Relaxed point defects in SnSb3S3Br5 (P1)

Each is one defect in a periodic cell, named by the atoms that it adds and removes. Nearby atoms may have rearranged, and its site needn't be the most stable one. Unless it was free, the lattice is the bulk crystal's, which may come from another functional.

S in place of one Br atom (Br19S13Sb12Sn4, charge -1), loosely relaxed in r2SCAN+rVV10:
48
Lattice="-8.4381 -8.0237 0.0273 -8.449 8.0343 0.0333 -0.0568 8.0252 -9.9051" pbc="T T T"
S -9.829 8.094 -9.727
Br -9.993 4.076 -9.586
Br -1.536 8.084 -9.618
Br -9.995 12.109 -9.58
Sn -7.327 8.102 -8.702
Sn -7.255 4.113 -8.589
Sn -15.735 8.111 -8.556
Sn -7.254 12.094 -8.581
Br -4.344 6.066 -8.25
Br -12.792 6.081 -8.243
Br -12.794 10.1 -8.242
Br -4.342 10.103 -8.25
Br -8.679 6.098 -6.89
Br -8.681 10.087 -6.887
Br -8.595 -1.961 -6.818
Br -8.604 2.085 -6.818
Sb -11.639 4.103 -6.379
Sb -3.197 4.102 -6.408
Sb -11.659 8.118 -6.398
Sb -3.214 8.113 -6.406
S -5.559 0.064 -5.585
S -5.548 4.091 -5.576
S -5.557 8.094 -5.571
S -13.991 4.067 -5.547
S -11.317 2.084 -4.651
S -2.902 2.06 -4.682
S -2.872 6.083 -4.679
S -11.349 6.106 -4.65
Sb -13.654 2.091 -3.791
Sb -5.239 2.084 -3.822
Sb -13.685 6.1 -3.786
Sb -5.208 6.094 -3.817
Br -8.314 -4.07 -3.531
Br -8.378 0.068 -3.461
Br -8.319 4.202 -3.525
Br -8.353 8.096 -3.496
Br -12.513 0.057 -2
Br -4.141 0.052 -2.045
Br -12.558 4.093 -2.018
Br -4.115 4.058 -2.049
Sb -9.142 -5.9 -1.711
Sb -9.151 6.034 -1.699
Sb -9.253 -1.777 -1.475
Sb -9.249 1.916 -1.479
S -6.999 -5.949 -0.668
S -7 -1.979 -0.698
S -6.999 2.117 -0.696
S -7.006 6.085 -0.66

S in place of one Sb atom (Br20S13Sb11Sn4, charge +1), loosely relaxed in r2SCAN+rVV10:
48
Lattice="-8.4381 -8.0237 0.0273 -8.449 8.0343 0.0333 -0.0568 8.0252 -9.9051" pbc="T T T"
Br -10.286 4.161 -9.552
Br -9.977 8.039 -9.572
Br -9.968 12.054 -9.581
Sn -7.213 12.053 -8.686
Sn -7.907 4.232 -8.573
Sn -15.559 7.822 -8.629
Sn -7.099 8.267 -8.566
Br -4.324 6.005 -8.251
Br -13.014 6.198 -8.253
Br -4.468 10.015 -8.35
Br -12.706 10.121 -8.157
Br -8.538 -1.767 -6.951
Br -8.543 2.266 -6.894
Br -8.545 10.02 -6.825
Br -8.391 5.943 -6.735
Sb -3.244 8.02 -6.453
Sb -3.189 4.036 -6.369
Sb -11.76 4.06 -6.346
Sb -11.689 8.146 -6.32
S -5.579 0.096 -5.555
S -14.09 4.048 -5.579
S -5.524 4.03 -5.566
S -5.571 8.05 -5.623
S -11.364 2.08 -4.692
S -11.378 6.018 -4.651
S -2.873 6.124 -4.676
S -2.851 2.024 -4.606
Sb -13.719 2.045 -3.884
Sb -5.211 2.064 -3.798
Sb -13.703 6.079 -3.768
Sb -5.222 6.074 -3.808
Br -8.338 7.769 -3.697
Br -8.285 -3.881 -3.464
Br -8.336 -0.016 -3.363
Br -8.387 3.979 -3.414
Br -12.612 4.05 -2.056
Br -4.122 4.12 -2.062
Br -4.191 -0.068 -2.02
Br -12.653 0.105 -1.997
Sb -9.235 6.258 -1.777
Sb -9.304 -1.961 -1.656
Sb -9.286 2.113 -1.58
S -8.222 -5.739 -1.515
S -7.048 2.056 -0.677
S -7.041 6.051 -0.731
S -7.147 -2.099 -0.514
S -6.74 -5.49 -0.332
Br -1.273 0.314 -0.031

Sb in place of one Br atom (Br19S12Sb13Sn4, charge +2), loosely relaxed in r2SCAN+rVV10:
48
Lattice="-8.4381 -8.0237 0.0273 -8.449 8.0343 0.0333 -0.0568 8.0252 -9.9051" pbc="T T T"
Br -9.975 4.188 -9.559
Sn -6.009 8.147 -9.554
Br -1.582 8.133 -9.579
Br -9.929 8.165 -9.542
Br -9.989 12.022 -9.517
Sn -7.156 4.032 -8.674
Sn -7.18 12.323 -8.663
Sn -7.298 0.158 -8.469
Br -4.339 5.955 -8.255
Br -4.316 10.286 -8.31
Br -12.958 6.047 -8.234
Br -12.915 10.184 -8.223
Sb -7.687 8.574 -7.084
Br -8.61 -1.926 -6.839
Br -8.626 2.161 -6.823
Br -8.559 6.188 -6.669
Sb -11.733 4.091 -6.373
Sb -3.291 4.116 -6.414
Sb -3.252 8.16 -6.373
Sb -11.771 8.103 -6.333
S -5.676 0.08 -5.596
S -5.671 8.183 -5.562
S -14.069 4.072 -5.505
S -5.609 4.086 -5.527
S -2.94 2.027 -4.684
S -11.43 6.14 -4.654
S -2.994 6.191 -4.697
S -11.397 2.057 -4.633
Sb -5.294 2.058 -3.884
Sb -13.77 6.099 -3.808
Sb -13.714 2.16 -3.662
Sb -5.269 6.01 -3.664
Br -8.529 -3.929 -3.499
Br -8.43 0.086 -3.486
Br -8.502 4.172 -3.467
Br -8.451 8.085 -3.333
Br -4.031 0.03 -2.143
Br -4.116 4.191 -2.052
Br -12.614 0.074 -1.981
Br -12.56 4.069 -2.022
Sb -9.275 -5.884 -1.583
Sb -9.279 -1.856 -1.639
Sb -9.273 2.063 -1.602
Sb -9.28 6.083 -1.604
S -7.039 -2.007 -0.815
S -7.012 2.237 -0.847
S -7.062 -5.905 -0.676
S -7.069 6.117 -0.633

Sb in place of one Br atom (Br19S12Sb13Sn4, charge +4), loosely relaxed in r2SCAN+rVV10:
48
Lattice="-8.4381 -8.0237 0.0273 -8.449 8.0343 0.0333 -0.0568 8.0252 -9.9051" pbc="T T T"
Br -1.341 8.186 -9.669
Br -9.795 4.002 -9.62
Br -9.849 8.173 -9.602
Sn -7.08 8.193 -8.656
Sn -6.883 4.389 -8.569
Br -4.286 6.064 -8.357
Br -4.375 10.298 -8.359
Br -12.609 6.098 -8.281
Br -12.576 10.242 -8.314
Sn -6.745 11.977 -8.333
Sn -7.243 0.17 -7.464
Br -8.381 6.098 -6.938
Br -8.426 10.289 -6.912
Br -8.553 -1.843 -6.579
Br -8.528 2.18 -6.55
Sb -3.106 4.146 -6.452
Sb -3.165 8.169 -6.437
Sb -11.546 4.203 -6.336
Sb -11.565 8.195 -6.345
S -5.536 8.186 -5.693
S -5.465 4.121 -5.636
S -5.475 0.13 -5.529
S -13.907 4.185 -5.547
S -2.845 6.212 -4.753
S -11.271 2.121 -4.688
S -2.802 2.127 -4.69
S -11.258 6.188 -4.618
Sb -5.216 6.113 -3.983
Sb -13.645 2.15 -3.946
Sb -5.106 2.233 -3.723
Sb -13.53 6.087 -3.561
Br -8.422 8.04 -3.636
Br -8.332 -3.849 -3.454
Br -8.306 4.193 -3.539
Br -8.384 0.284 -3.338
Br -12.322 0.115 -2.208
Br -3.988 4.17 -2.12
Br -4.036 0.144 -2.032
Br -12.409 4.185 -1.989
Sb -9.114 6.236 -1.877
Sb -0.789 2.082 -1.66
Sb -9.132 -1.96 -1.597
Sb -9.121 2.143 -1.59
S -15.31 2.194 -0.964
S -6.885 6.056 -0.91
S -6.898 -1.868 -0.713
S -6.954 2.295 -0.645
Sb -14.188 0.138 -0.077

Sb in place of one Br atom (Br19S12Sb13Sn4, charge -2), loosely relaxed in r2SCAN+rVV10:
48
Lattice="-8.4381 -8.0237 0.0273 -8.449 8.0343 0.0333 -0.0568 8.0252 -9.9051" pbc="T T T"
Br -9.992 4.046 -9.601
Br -1.535 8.07 -9.647
Br -10.001 12.121 -9.589
Sb -10.125 8.083 -9.515
Sn -7.326 8.094 -8.71
Sn -7.318 0.061 -8.575
Sn -7.25 4.153 -8.637
Sn -7.256 12.03 -8.63
Br -4.323 6.03 -8.251
Br -12.857 6.022 -8.174
Br -12.854 10.137 -8.174
Br -4.321 10.13 -8.248
Br -8.606 -1.954 -6.824
Br -8.619 2.06 -6.83
Br -8.663 6.016 -6.83
Br -8.665 10.149 -6.821
Sb -11.632 4.083 -6.371
Sb -3.19 4.104 -6.406
Sb -3.19 8.105 -6.418
Sb -11.67 8.111 -6.327
S -5.579 0.057 -5.555
S -5.541 4.073 -5.579
S -5.56 8.091 -5.61
S -13.984 4.067 -5.542
S -11.323 2.052 -4.659
S -2.885 6.1 -4.692
S -2.916 2.056 -4.648
S -11.359 6.097 -4.616
Sb -5.243 6.117 -3.855
Sb -13.68 2.06 -3.822
Sb -5.264 2.096 -3.8
Sb -13.706 6.08 -3.764
Br -8.202 -4.216 -3.611
Br -8.208 4.329 -3.611
Br -8.375 0.064 -3.496
Br -8.351 8.083 -3.513
Br -4.126 4.077 -2.058
Br -12.536 0.043 -2.017
Br -4.164 0.045 -2.023
Br -12.569 4.063 -2.022
Sb -9.114 -5.896 -1.743
Sb -9.12 6.003 -1.736
Sb -9.291 -1.816 -1.524
Sb -9.293 1.937 -1.524
S -6.99 -5.97 -0.67
S -7.003 -1.989 -0.706
S -7.006 2.107 -0.703
S -6.995 6.082 -0.665

Sb in place of one Br atom (Br19S12Sb13Sn4, charge -4), loosely relaxed in r2SCAN+rVV10:
48
Lattice="-8.4381 -8.0237 0.0273 -8.449 8.0343 0.0333 -0.0568 8.0252 -9.9051" pbc="T T T"
Br -10.022 4.095 -9.567
Br -1.585 8.063 -9.601
Br -10.078 8.176 -9.517
Br -10.074 12.01 -9.502
Br -13.252 10.106 -8.681
Sn -6.972 4.025 -8.621
Sn -15.414 8.162 -8.587
Sn -7.118 8.128 -8.506
Sn -7.151 12.065 -8.518
Br -4.576 10.097 -8.436
Br -12.929 6.051 -8.312
Br -4.495 6.121 -8.34
Br -8.456 -1.835 -6.882
Br -8.463 2.069 -6.942
Br -8.464 5.987 -6.871
Sb -2.389 3.502 -6.464
Sb -10.849 8.694 -6.45
Sb -3.288 8.006 -6.367
Sb -11.732 4.188 -6.35
Sb -8.317 10.101 -6.289
S -5.458 0.184 -5.663
S -5.454 3.961 -5.658
S -14.079 4.122 -5.622
S -5.637 8.055 -5.645
S -11.449 2.077 -4.689
S -2.895 6.249 -4.652
S -11.335 5.938 -4.634
S -2.759 2.068 -4.386
Sb -5.313 2.074 -4.073
Sb -5.22 5.89 -3.967
Sb -13.663 6.289 -3.946
Sb -13.794 2.08 -3.809
Br -8.46 0.116 -3.489
Br -8.464 4.029 -3.496
Br -8.476 -3.828 -3.379
Br -8.493 8 -3.394
Br -4.088 -0.098 -2.055
Br -4.094 4.235 -2.05
Br -12.764 0.169 -2.01
Br -12.753 3.982 -2.016
Sb -9.254 -1.905 -1.62
Sb -9.275 2.075 -1.599
Sb -9.262 6.055 -1.631
Sb -0.997 2.065 -1.543
S -7.202 -5.955 -0.798
S -7.09 -1.835 -0.703
S -7.087 2.07 -0.703
S -7.107 5.978 -0.705

Sb in place of one Br atom (Br19S12Sb13Sn4, charge +3, atomic moments summing to 0.6 μB), loosely relaxed in r2SCAN+rVV10:
48
Lattice="-8.4381 -8.0237 0.0273 -8.449 8.0343 0.0333 -0.0568 8.0252 -9.9051" pbc="T T T"
Sn -6.142 8.118 -9.69
Br -9.965 4.205 -9.559
Br -1.56 8.13 -9.573
Br -9.856 8.165 -9.54
Br -9.981 12.021 -9.546
Sn -7.14 3.977 -8.655
Sn -7.18 12.356 -8.639
Sn -7.276 0.149 -8.486
Br -4.342 6.041 -8.273
Br -4.337 10.203 -8.314
Br -12.97 6.037 -8.229
Br -12.929 10.187 -8.225
Sb -7.566 8.581 -7.091
Br -8.602 -1.94 -6.843
Br -8.603 2.176 -6.832
Br -8.521 6.259 -6.649
Sb -3.302 4.127 -6.389
Sb -3.22 8.158 -6.39
Sb -11.749 4.097 -6.344
Sb -11.814 8.105 -6.349
S -5.706 0.079 -5.593
S -14.088 4.063 -5.492
S -5.628 4.099 -5.527
S -5.622 8.159 -5.537
S -2.959 2.024 -4.679
S -2.985 6.173 -4.687
S -11.381 2.072 -4.626
S -11.447 6.149 -4.638
Sb -5.33 2.082 -3.901
Sb -13.807 6.077 -3.834
Sb -13.674 2.163 -3.608
Sb -5.253 5.996 -3.632
Br -8.531 -3.929 -3.491
Br -8.454 0.083 -3.511
Br -8.5 4.167 -3.465
Br -8.449 8.114 -3.338
Br -4.132 0.05 -1.985
Br -12.582 0.074 -1.968
Br -12.566 4.088 -2.01
Br -4.116 4.162 -2.046
Sb -9.299 -1.864 -1.666
Sb -9.276 -5.891 -1.57
Sb -9.284 2.056 -1.642
Sb -9.279 6.085 -1.593
S -7.022 -2.034 -0.877
S -6.996 2.233 -0.896
S -7.051 -5.907 -0.674
S -7.059 6.116 -0.642

Sb in place of one Br atom (Br19S12Sb13Sn4, charge +5, atomic moments summing to 0.7 μB), loosely relaxed in r2SCAN+rVV10:
48
Lattice="-8.4381 -8.0237 0.0273 -8.449 8.0343 0.0333 -0.0568 8.0252 -9.9051" pbc="T T T"
Br -1.351 8.189 -9.67
Br -9.771 4.041 -9.622
Br -9.97 8.17 -9.624
Sn -7.369 8.233 -8.797
Sn -6.786 4.387 -8.559
Br -4.276 6.067 -8.361
Br -4.396 10.249 -8.378
Br -12.648 6.065 -8.293
Br -12.588 10.257 -8.316
Sn -6.664 12 -8.281
Sn -7.221 0.168 -7.448
Br -8.262 6.235 -6.976
Br -8.335 10.128 -6.914
Br -8.54 -1.864 -6.603
Br -8.511 2.199 -6.587
Sb -3.104 4.165 -6.466
Sb -3.158 8.166 -6.436
Sb -11.553 4.182 -6.345
Sb -11.575 8.196 -6.335
S -5.524 8.175 -5.704
S -5.454 4.124 -5.635
S -13.906 4.166 -5.553
S -5.473 0.129 -5.518
S -2.836 6.208 -4.751
S -11.269 2.123 -4.689
S -2.784 2.125 -4.701
S -11.237 6.167 -4.636
Sb -5.207 6.13 -3.979
Sb -13.645 2.125 -3.949
Sb -5.082 2.24 -3.723
Sb -13.496 6.096 -3.555
Br -8.436 8.021 -3.573
Br -8.257 4.127 -3.474
Br -8.277 -3.799 -3.409
Br -8.396 0.266 -3.386
Br -12.325 0.111 -2.21
Br -3.988 4.155 -2.099
Br -4.009 0.125 -2.043
Br -12.419 4.191 -1.971
Sb -9.131 6.278 -1.761
Sb -9.165 2.174 -1.74
Sb -9.219 -5.923 -1.626
Sb -9.189 -1.956 -1.62
S -15.309 2.203 -0.939
S -6.889 6.054 -0.863
S -6.934 -1.755 -0.671
S -7.019 2.206 -0.618
Sb -14.18 0.143 -0.054

Sb in place of one Br atom (Br19S12Sb13Sn4, charge -1, atomic moments summing to 0.6 μB), loosely relaxed in r2SCAN+rVV10:
48
Lattice="-8.4381 -8.0237 0.0273 -8.449 8.0343 0.0333 -0.0568 8.0252 -9.9051" pbc="T T T"
Br -9.994 4.051 -9.615
Sb -10.221 8.082 -9.559
Br -1.532 8.074 -9.636
Br -9.999 12.111 -9.609
Sn -7.314 8.089 -8.874
Sn -7.269 4.097 -8.594
Sn -15.759 8.094 -8.561
Sn -7.273 12.077 -8.591
Br -12.867 5.996 -8.165
Br -4.338 6.056 -8.24
Br -4.343 10.1 -8.239
Br -12.87 10.169 -8.159
Br -8.71 6.073 -6.912
Br -8.706 10.089 -6.901
Br -8.593 -1.984 -6.827
Br -8.604 2.091 -6.827
Sb -11.632 4.069 -6.374
Sb -3.19 4.12 -6.402
Sb -3.188 8.103 -6.39
Sb -11.674 8.113 -6.29
S -5.541 4.123 -5.554
S -5.545 8.086 -5.582
S -5.586 0.059 -5.545
S -13.985 4.026 -5.524
S -2.853 6.097 -4.663
S -11.296 2.054 -4.633
S -2.916 2.059 -4.644
S -11.36 6.095 -4.617
Sb -13.648 2.093 -3.798
Sb -5.262 2.087 -3.788
Sb -13.706 6.084 -3.757
Sb -5.207 6.073 -3.826
Br -8.206 -4.238 -3.632
Br -8.21 4.358 -3.634
Br -8.378 0.06 -3.499
Br -8.336 8.087 -3.509
Br -4.171 0.051 -2.028
Br -4.119 4.046 -2.036
Br -12.56 4.096 -2.009
Br -12.494 0.048 -1.901
Sb -9.114 -5.911 -1.745
Sb -9.123 6.024 -1.74
Sb -9.272 -1.851 -1.554
Sb -9.279 1.969 -1.557
S -6.989 -5.96 -0.657
S -6.994 -1.973 -0.727
S -6.999 2.092 -0.73
S -6.998 6.076 -0.654

Sb in place of one Br atom (Br19S12Sb13Sn4, charge -3, atomic moments summing to 0.5 μB), relaxed in r2SCAN+rVV10:
48
Lattice="-8.4381 -8.0237 0.0273 -8.449 8.0343 0.0333 -0.0568 8.0252 -9.9051" pbc="T T T"
Br -10.004 4.077 -9.564
Br -1.568 8.081 -9.598
Br -10.058 8.156 -9.559
Br -10.058 12.038 -9.552
Sn -7.05 8.059 -8.62
Sn -7.08 12.117 -8.631
Sn -6.983 4.015 -8.528
Sn -15.423 8.161 -8.493
Br -13.185 10.106 -8.539
Br -4.544 6.169 -8.371
Br -4.551 10.097 -8.437
Br -12.967 6.007 -8.34
Br -8.518 -1.901 -6.894
Br -8.495 2.069 -6.898
Br -8.522 6.048 -6.892
Sb -2.383 3.61 -6.431
Sb -11.764 4.177 -6.355
Sb -3.32 8.02 -6.373
Sb -10.854 8.605 -6.414
Sb -8.437 10.111 -6.42
S -5.525 0.151 -5.664
S -5.529 3.999 -5.659
S -14.09 4.097 -5.587
S -5.649 8.072 -5.612
S -11.414 2.073 -4.686
S -11.346 5.984 -4.667
S -2.904 6.204 -4.683
S -2.832 2.077 -4.467
Sb -5.388 2.076 -4.102
Sb -5.232 5.892 -3.954
Sb -13.674 6.29 -3.933
Sb -13.719 2.076 -3.743
Br -8.469 0.073 -3.481
Br -8.479 4.074 -3.489
Br -8.409 -3.863 -3.35
Br -8.437 8.027 -3.367
Br -4.091 -0.056 -2.085
Br -4.098 4.191 -2.075
Br -12.698 0.161 -1.993
Br -12.687 3.988 -2.002
Sb -9.27 -1.914 -1.602
Sb -9.274 2.074 -1.639
Sb -9.277 6.063 -1.609
Sb -0.904 2.064 -1.539
S -7.131 -5.96 -0.71
S -7.083 -1.86 -0.692
S -7.079 2.071 -0.743
S -7.095 6.004 -0.697

Sb in place of one S atom (Br20S11Sb13Sn4, charge -1), loosely relaxed in r2SCAN+rVV10:
48
Lattice="-8.4381 -8.0237 0.0273 -8.449 8.0343 0.0333 -0.0568 8.0252 -9.9051" pbc="T T T"
Br -9.964 4.048 -9.571
Br -10.028 8.085 -9.609
Br -1.524 8.108 -9.603
Br -10.034 12.105 -9.606
Sn -7.169 8.061 -8.568
Sn -7.17 12.142 -8.566
Sn -7.143 4.078 -8.528
Sn -15.592 8.104 -8.499
Br -12.972 5.872 -8.358
Br -4.531 6.295 -8.388
Br -4.393 10.094 -8.334
Br -12.822 10.101 -8.244
Br -8.539 -1.943 -6.846
Br -8.509 2.067 -6.829
Br -8.546 6.076 -6.843
Br -8.605 10.103 -6.825
Sb -3.274 8.088 -6.468
Sb -11.714 4.107 -6.439
Sb -3.134 4.092 -6.401
Sb -11.585 8.104 -6.381
S -5.528 0.074 -5.622
S -14.031 4.046 -5.574
S -5.53 4.07 -5.621
S -5.59 8.126 -5.599
S -11.35 2.075 -4.7
S -11.357 6.067 -4.69
S -2.912 6.111 -4.715
Sb -2.633 2.075 -4.44
Sb -5.392 2.074 -3.882
Sb -13.67 2.078 -3.822
Sb -13.687 6.126 -3.802
Sb -5.243 6.052 -3.829
Br -8.429 0.024 -3.486
Br -8.434 4.121 -3.488
Br -8.251 -3.902 -3.423
Br -8.264 8.048 -3.42
Br -12.576 0.03 -2.05
Br -12.577 4.113 -2.052
Br -4.189 -0.038 -2.027
Br -4.196 4.171 -2.021
Sb -9.063 -5.956 -1.576
Sb -9.219 -1.923 -1.613
Sb -9.19 2.073 -1.624
Sb -9.225 6.063 -1.611
S -7.044 -1.919 -0.665
S -7.027 2.068 -0.697
S -7.049 6.063 -0.666
S -6.88 -5.959 -0.628

Sb in place of one Sn atom (Br20S12Sb13Sn3, charge +3), loosely relaxed in r2SCAN+rVV10:
48
Lattice="-8.4381 -8.0237 0.0273 -8.449 8.0343 0.0333 -0.0568 8.0252 -9.9051" pbc="T T T"
Br -10.344 12.126 -9.663
Br -9.922 4.074 -9.592
Br -9.913 8.143 -9.608
Br -1.44 8.052 -9.607
Sn -7.886 12.169 -8.853
Sb -7.192 0.383 -8.716
Sn -6.984 4.314 -8.503
Sn -6.978 8.06 -8.535
Br -13.064 9.87 -8.35
Br -4.499 6.127 -8.314
Br -12.817 5.994 -8.2
Br -4.319 10.102 -8.24
Br -8.282 -2.17 -6.922
Br -8.43 1.957 -6.899
Br -8.458 6.158 -6.891
Br -8.35 10.373 -6.946
Sb -11.663 4.091 -6.37
Sb -11.755 8.009 -6.433
Sb -3.257 8.151 -6.424
Sb -3.232 4.07 -6.292
S -5.57 4.028 -5.562
S -5.557 8.063 -5.56
S -5.584 0.021 -5.544
S -13.969 4.049 -5.515
S -2.855 2.044 -4.707
S -2.844 6.024 -4.684
S -11.303 2.023 -4.642
S -11.323 6.101 -4.649
Sb -5.17 2.035 -3.78
Sb -13.649 2.061 -3.786
Sb -5.173 6.048 -3.76
Sb -13.657 6.054 -3.768
Br -8.415 4.116 -3.532
Br -8.328 -4.037 -3.365
Br -8.298 7.998 -3.427
Br -8.257 0.209 -3.344
Br -12.535 -0.036 -2.012
Br -4.082 0.073 -2.009
Br -12.577 4.036 -2.035
Br -4.069 4.051 -2.043
Sb -9.28 6.109 -1.843
Sb -9.283 2.058 -1.712
Sb -0.869 2.118 -1.663
Sb -9.214 -1.924 -1.51
S -7.051 -5.968 -0.686
S -6.983 -1.894 -0.654
S -7.111 2.335 -0.569
S -7.132 5.944 -0.611

Sb in place of one Sn atom (Br20S12Sb13Sn3, charge +1), loosely relaxed in r2SCAN+rVV10:
48
Lattice="-8.4381 -8.0237 0.0273 -8.449 8.0343 0.0333 -0.0568 8.0252 -9.9051" pbc="T T T"
Br -9.971 4.056 -9.615
Br -9.989 8.087 -9.595
Br -1.559 8.083 -9.57
Br -9.978 12.118 -9.611
Sb -15.839 8.107 -8.765
Sn -7.162 8.105 -8.596
Sn -7.203 4.135 -8.51
Sn -7.212 12.07 -8.507
Br -12.871 6.126 -8.265
Br -4.396 6.082 -8.297
Br -12.881 10.047 -8.266
Br -4.397 10.082 -8.294
Br -8.537 -1.887 -6.905
Br -8.535 2.003 -6.907
Br -8.561 6.05 -6.864
Br -8.565 10.131 -6.864
Sb -11.693 4.123 -6.406
Sb -3.249 4.093 -6.432
Sb -11.711 8.123 -6.419
Sb -3.233 8.119 -6.424
S -5.571 0.063 -5.566
S -14.021 4.093 -5.552
S -5.577 4.073 -5.582
S -5.561 8.094 -5.58
S -11.326 2.1 -4.688
S -2.896 2.086 -4.712
S -11.342 6.084 -4.678
S -2.884 6.07 -4.714
Sb -13.65 2.088 -3.788
Sb -5.215 2.081 -3.814
Sb -13.661 6.105 -3.78
Sb -5.208 6.098 -3.817
Br -8.348 -4.034 -3.46
Br -8.383 0.065 -3.486
Br -8.356 4.158 -3.458
Br -8.451 8.095 -3.539
Br -12.524 0.063 -2.052
Br -4.067 0.058 -2.041
Br -12.564 4.06 -2.014
Br -4.119 4.086 -2.047
Sb -0.81 2.083 -1.755
Sb -9.253 6.067 -1.721
Sb -9.173 -1.922 -1.603
Sb -9.173 2.049 -1.601
S -7.06 -6.064 -0.696
S -6.993 -1.938 -0.683
S -6.993 2.07 -0.683
S -7.068 6.192 -0.687

Sb in place of one Sn atom (Br20S12Sb13Sn3, charge +2, atomic moments summing to 0.7 μB), relaxed in r2SCAN+rVV10:
48
Lattice="-8.4381 -8.0237 0.0273 -8.449 8.0343 0.0333 -0.0568 8.0252 -9.9051" pbc="T T T"
Br -9.93 4.071 -9.602
Br -9.953 8.126 -9.58
Br -1.482 8.055 -9.563
Br -10.083 12.131 -9.593
Sb -7.285 0.262 -8.729
Sn -7.478 12.179 -8.679
Sn -7.08 4.286 -8.513
Sn -7.09 8.152 -8.533
Br -4.439 6.094 -8.32
Br -12.991 9.918 -8.333
Br -4.377 10.08 -8.282
Br -12.876 6.023 -8.25
Br -8.448 -2.027 -6.909
Br -8.495 1.959 -6.93
Br -8.525 6.11 -6.882
Br -8.483 10.249 -6.915
Sb -11.683 4.093 -6.386
Sb -3.255 4.079 -6.373
Sb -11.749 8.063 -6.438
Sb -3.254 8.124 -6.434
S -5.58 4.039 -5.57
S -5.556 8.071 -5.562
S -5.583 0.022 -5.546
S -13.997 4.055 -5.523
S -11.299 2.051 -4.671
S -2.872 2.051 -4.727
S -2.852 6.023 -4.715
S -11.326 6.078 -4.673
Sb -5.185 2.04 -3.802
Sb -13.625 2.057 -3.785
Sb -13.64 6.061 -3.763
Sb -5.175 6.055 -3.784
Br -8.389 4.123 -3.472
Br -8.368 8.057 -3.466
Br -8.33 -4.046 -3.383
Br -8.332 0.137 -3.396
Br -12.513 -0.013 -2.027
Br -4.073 0.061 -2.017
Br -12.566 4.034 -1.985
Br -4.091 4.06 -2.043
Sb -9.246 6.092 -1.75
Sb -0.821 2.097 -1.688
Sb -9.234 2.071 -1.631
Sb -9.189 -1.909 -1.538
S -7.033 -6.035 -0.671
S -6.987 -1.878 -0.646
S -7.038 2.226 -0.618
S -7.067 6.086 -0.636

Sn in place of one Br atom (Br19S12Sb12Sn5, charge +1), loosely relaxed in r2SCAN+rVV10:
48
Lattice="-8.4381 -8.0237 0.0273 -8.449 8.0343 0.0333 -0.0568 8.0252 -9.9051" pbc="T T T"
Br -9.947 4.086 -9.771
Br -9.956 12.084 -9.73
Br -1.532 8.073 -9.633
Sn -10.887 8.078 -8.883
Sn -7.317 4.038 -8.761
Sn -6.785 8.09 -8.677
Sn -7.325 12.141 -8.722
Sn -15.8 8.096 -8.602
Br -12.836 6.026 -8.279
Br -12.848 10.138 -8.273
Br -4.244 6.074 -8.207
Br -4.24 10.082 -8.212
Br -8.921 6.315 -7.313
Br -8.891 9.861 -7.263
Br -8.631 2.187 -6.857
Br -8.617 -2.065 -6.841
Sb -3.152 4.178 -6.36
Sb -11.584 0.085 -6.315
Sb -11.593 4.001 -6.319
Sb -11.642 8.107 -5.927
S -5.565 0.052 -5.499
S -13.965 4.029 -5.512
S -5.524 4.123 -5.538
S -5.507 8.089 -5.532
S -11.292 2.091 -4.578
S -2.856 6.063 -4.611
S -2.903 2.103 -4.523
S -11.343 6.054 -4.499
Br -8.346 0.086 -3.809
Sb -13.673 2.106 -3.767
Sb -5.227 6.067 -3.781
Sb -5.275 -1.979 -3.692
Sb -5.288 2.123 -3.713
Br -8.28 -4.169 -3.618
Br -8.281 4.258 -3.574
Br -8.316 8.073 -3.564
Br -4.134 0.044 -2.022
Br -4.166 4.024 -2.004
Br -12.597 4.116 -1.973
Br -12.44 0.046 -1.83
Sb -0.719 2.116 -1.812
Sb -9.167 6.013 -1.752
Sb -9.118 -1.47 -1.68
Sb -9.131 1.582 -1.652
S -7.005 -5.968 -0.697
S -6.942 -1.816 -0.75
S -6.952 1.932 -0.735
S -7.013 6.082 -0.676

Sn in place of one Br atom (Br19S12Sb12Sn5, charge +3), loosely relaxed in r2SCAN+rVV10:
48
Lattice="-8.4381 -8.0237 0.0273 -8.449 8.0343 0.0333 -0.0568 8.0252 -9.9051" pbc="T T T"
Br -10.034 4.07 -9.6
Br -9.935 8.132 -9.595
Br -1.591 8.096 -9.626
Br -9.933 12.064 -9.594
Sn -7.198 7.804 -8.948
Sn -7.19 12.419 -8.919
Sn -7.278 0.164 -8.53
Sn -7.285 4.001 -8.525
Br -4.453 10.098 -8.319
Br -12.917 6.033 -8.178
Br -4.471 6.139 -8.215
Br -12.909 10.104 -8.249
Br -8.541 -2.045 -6.932
Br -8.554 6.187 -6.934
Sn -6.797 10.1 -6.898
Br -8.622 2.073 -6.814
Sb -3.339 4.11 -6.444
Sb -11.784 8.11 -6.41
Sb -11.64 4.115 -6.255
Sb -3.205 8.099 -6.28
S -5.653 0.073 -5.555
S -5.656 4.078 -5.55
S -5.559 8.196 -5.46
S -13.992 3.977 -5.43
S -2.944 2.077 -4.72
S -2.967 6.074 -4.672
S -11.408 6.119 -4.639
S -11.245 2.08 -4.55
Sb -5.301 2.078 -3.897
Sb -5.258 -1.804 -3.668
Sb -5.264 5.967 -3.655
Br -8.437 -3.937 -3.518
Br -8.436 -0.029 -3.533
Sb -13.517 2.082 -3.503
Br -8.438 4.178 -3.527
Br -8.446 8.083 -3.499
Br -4.172 -0.008 -2.002
Br -4.18 4.151 -2.008
Br -12.523 -0.025 -1.922
Br -12.528 4.17 -1.925
Sb -9.303 -1.972 -1.769
Sb -9.307 6.119 -1.755
Sb -9.197 2.076 -1.68
Sb -0.812 2.07 -1.622
S -7.074 -2.052 -0.8
S -7.007 2.07 -0.811
S -7.075 6.2 -0.793
S -7.057 -5.951 -0.681
